Relaxed structures from a DFT study of the gas-phase silylation Ni(acac)2 + Si2H6 → Ni(SiH3)(acac) + SiH3OC(CH3)(CHC(CH3)(O)); acac: acetylacetonate

They can include metastable forms and fragments. Learned potentials proposed many of the starting structures.

A free molecule (5 C, 10 H, 1 Ni, 2 O and 1 Si atoms, triplet), relaxed in ωB97X-D3(BJ):
19
pbc="F F F"
Ni 1.568 0.823 -0.734
C -2.373 -0.129 -1.73
H -2.229 -0.385 -2.791
H -3.104 -0.815 -1.282
H -2.763 0.9 -1.694
C -1.037 -0.168 -1.031
O -0.148 0.604 -1.523
C -0.853 -1.026 0.069
H -1.706 -1.629 0.381
C 0.358 -1.215 0.761
C 0.43 -2.236 1.87
H -0.524 -2.754 2.029
H 0.734 -1.73 2.799
H 1.213 -2.971 1.628
O 1.448 -0.594 0.528
Si 2.157 2.945 0.029
H 1.171 3.393 1.057
H 2.157 3.986 -1.043
H 3.503 3 0.676

A free molecule (5 C, 10 H, 1 Ni, 2 O and 1 Si atoms, singlet), relaxed in ωB97X-D3(BJ):
19
pbc="F F F"
Ni -1.549 -0.802 0.541
C 2.177 -0.366 2.413
H 1.826 0.101 3.346
H 2.363 -1.429 2.63
H 3.112 0.112 2.093
C 1.089 -0.262 1.374
O -0.022 -0.8 1.682
C 1.34 0.399 0.157
H 2.333 0.822 0.005
C 0.405 0.557 -0.879
C 0.801 1.29 -2.136
H 0.124 2.146 -2.278
H 1.84 1.644 -2.107
H 0.664 0.619 -2.998
O -0.802 0.132 -0.883
Si -3.555 -1.007 -0.532
H -3.411 -1.74 -1.826
H -4.597 -1.744 0.254
H -4.14 0.328 -0.857

The reactants' complex (10 C, 20 H, 1 Ni, 4 O and 2 Si atoms, triplet), relaxed in ωB97X-D3(BJ):
37
pbc="F F F"
Ni 0.228 0.787 -0.289
C -3.103 3.31 0.327
H -4.066 3.16 0.832
H -2.58 4.168 0.777
H -3.279 3.555 -0.732
C -2.208 2.095 0.402
O -1.072 2.226 -0.144
C -2.679 0.935 1.055
H -3.683 0.972 1.476
C -1.954 -0.256 1.224
C -2.575 -1.398 1.992
H -1.967 -1.588 2.891
H -2.539 -2.308 1.375
H -3.612 -1.194 2.293
O -0.772 -0.479 0.804
C -0.29 -0.864 -4.156
H -0.478 0.062 -4.719
H 0.316 -1.548 -4.765
H -1.269 -1.325 -3.95
C 0.367 -0.512 -2.841
O -0.291 0.279 -2.103
C 1.636 -1.056 -2.539
H 2.087 -1.721 -3.275
C 2.375 -0.772 -1.383
C 3.74 -1.393 -1.205
H 3.693 -2.116 -0.375
H 4.09 -1.907 -2.109
H 4.459 -0.612 -0.915
O 1.994 -0.017 -0.425
Si 2.168 -1.129 2.432
H 1.494 -2.064 1.507
H 2.149 -1.728 3.8
H 3.594 -0.955 2.052
Si 1.157 0.954 2.63
H 2.028 1.834 3.459
H -0.183 0.911 3.265
H 1.025 1.693 1.334
